Crystal record: Fr2PdH4 (I4/mmm)

This crystal was built from Fr2PtH4 (I4/mmm; itself a constructed crystal) by replacing Pt by Pd.

How was it computed?
The geometry is from HSE06 (VASP, 520 eV cutoff) under symmetry constraints. Values from r2SCAN (VASP), the machine-learned potential PET-MAD-S 1.6 and r2SCAN+rVV10 (VASP) follow a separate relaxation.

Computing times, on virtual CPUs of a shared Intel Xeon server
Method | k-points | One run
HSE06 (VASP) | 3×3×3 | 5.8 min on 2 CPUs
r2SCAN (VASP) | 5×5×5 | 5 min on 1 CPU
r2SCAN+rVV10 (VASP) | 5×5×5 | 4.7 min on 12 CPUs
M06-SX (VASP) | 3×3×3 | 4 min on 16 CPUs
PET-MAD-S 1.6 | n/a | under 1 s on 1 CPU
One run is the wall time to compute the 7-atom cell from scratch, at fixed geometry with those k-points, plus any analysis of its bands, orbitals and charges, which differs between methods. Semilocal runs correct the energies, forces and stresses of HSE06 (VASP) and M06-SX (VASP) for a coarse k-mesh, and a single run's time leaves them out.

The HSE06 k-mesh is coarse, which can put its gap about 0.05 eV off.

Where are the atoms?
{"space_group": "I4/mmm (No. 139)", "abc_angstrom": [6.522, 6.522, 8.737], "angles": [90, 90, 90], "sites": [["H", "8h", 0.1789, 0.1789, 0], ["Pd", "2a", 0, 0, 0], ["Fr", "4d", 0, 0.5, 0.25]]}

Fr has 8 H at 3.24 Å.

What does the calculation predict?
Property | HSE06 | r2SCAN | PET-MAD-S 1.6 | r2SCAN+rVV10
Band gap (eV) | 3.37 | 2.51 | n/a | 2.42
Formation energy (eV/atom) | −0.308 | −0.314 | n/a | −0.310
Volume per atom (Å³) | 26.55 | 26.05 | 27.18 | 25.04
Bulk modulus (GPa) | 11 | 12 | 11 | n/a
Harmonic-mean electron mass (m_e) | 0.560 | 0.533 | n/a | 0.499
Harmonic-mean hole mass (m_e) | 5.63 | n/a | n/a | n/a
Shear modulus (GPa) | 5 | 5 | 3 | n/a
Debye temperature from elasticity (K) | 108 | 107 | 94 | n/a
Highest TO phonon at Γ (cm⁻¹) | n/a | n/a | 1923 | n/a

In HSE06 the gap is indirect.

What is known of its stability?
At 0 K, PBEsol in the program VASP finds no imaginary vibration at the zone centre.